Relaxed point defects in Sc6Hf15C19 (P-3)

Each is one defect in a periodic cell, named by the atoms that it adds and removes. Nearby atoms may have rearranged, and its site needn't be the most stable one. Unless it was free, the lattice is the bulk crystal's, which may come from another functional.

O in place of one C atom (C37Hf30OSc12, net moment 1.9 μB), relaxed in r2SCAN:
80
Lattice="-8.7293 0 0 4.3646 -7.5598 0 0 0 16.1621" pbc="T T T"
C 1.214 -6.496 0.014
C -1.868 -5.364 0.014
C 0.654 -3.26 0.014
O 0 0 0
Hf -0.665 -6.908 1.271
Sc -3.712 -5.781 1.345
Hf 1.95 -4.681 1.271
Hf -1.285 -3.53 1.271
Sc -7.515 -1.454 1.345
Sc -1.867 -0.325 1.345
Hf -4.365 -2.52 1.38
C -2.47 -7.189 2.71
C 3.096 -6.104 2.71
C -3.099 -3.925 2.716
C -6.214 -2.914 2.716
C -0.626 -1.827 2.71
C -3.781 -0.721 2.716
Hf -5.054 -4.423 3.962
Hf -2.372 -2.166 3.962
Hf -5.668 -0.971 3.962
Hf 0 0 4.042
Hf 1.279 -6.579 4.103
Hf -1.973 -5.378 4.103
Hf 0.693 -3.162 4.103
C -0.58 -6.847 5.349
C -3.74 -5.709 5.336
C 1.855 -4.639 5.349
C -1.275 -3.634 5.349
C -7.439 -1.466 5.336
C -1.915 -0.385 5.336
Sc -2.512 -7.244 6.74
Sc 3.165 -6.113 6.74
Hf 0 -5.04 6.719
Sc -0.653 -1.762 6.74
Hf -3.061 -4.05 6.817
Hf -6.342 -2.884 6.817
Hf -3.691 -0.626 6.817
C 1.181 -6.482 8.098
C -1.84 -5.341 8.098
C -5.023 -4.264 8.064
C 0.659 -3.296 8.098
C -2.525 -2.218 8.064
C -5.546 -1.077 8.064
C 0 0 8.081
Hf -0.673 -6.934 9.345
Hf 1.977 -4.676 9.345
Hf -1.304 -3.51 9.345
Sc -3.712 -5.797 9.422
Hf -4.365 -2.52 9.443
Sc -7.529 -1.446 9.422
Sc -1.853 -0.316 9.422
C -2.45 -7.175 10.826
C 3.074 -6.094 10.826
C -3.089 -3.926 10.814
C -6.22 -2.921 10.814
C -0.624 -1.851 10.826
C -3.785 -0.713 10.814
Hf -5.058 -4.397 12.059
Hf -2.392 -2.182 12.059
Hf -5.644 -0.981 12.059
Hf 0 0 12.12
Hf 1.303 -6.589 12.2
Hf -1.993 -5.394 12.2
Hf 0.69 -3.137 12.2
C -0.584 -6.839 13.446
C 1.85 -4.646 13.446
C -1.266 -3.635 13.446
C -3.739 -5.733 13.452
C -7.46 -1.455 13.452
C -1.895 -0.371 13.452
Sc -2.498 -7.235 14.817
Sc 3.15 -6.105 14.817
Hf 0 -5.04 14.782
Sc -0.652 -1.779 14.817
Hf -3.079 -4.029 14.891
Hf -6.314 -2.878 14.891
Hf -3.7 -0.652 14.891
C -5.018 -4.3 16.148
C -2.496 -2.196 16.148
C -5.579 -1.064 16.148
